Relaxed crystal structures

CsGaF3 (Fm-3m), relaxed in r2SCAN:
{"group": "Fm-3m", "cell": {"a": 8.947}, "sites": [["Cs", "8c", 0.25, 0.25, 0.25], ["Ga", "4a", 0, 0, 0], ["Ga", "4b", 0.5, 0.5, 0.5], ["F", "24e", 0.2134, 0, 0]]}
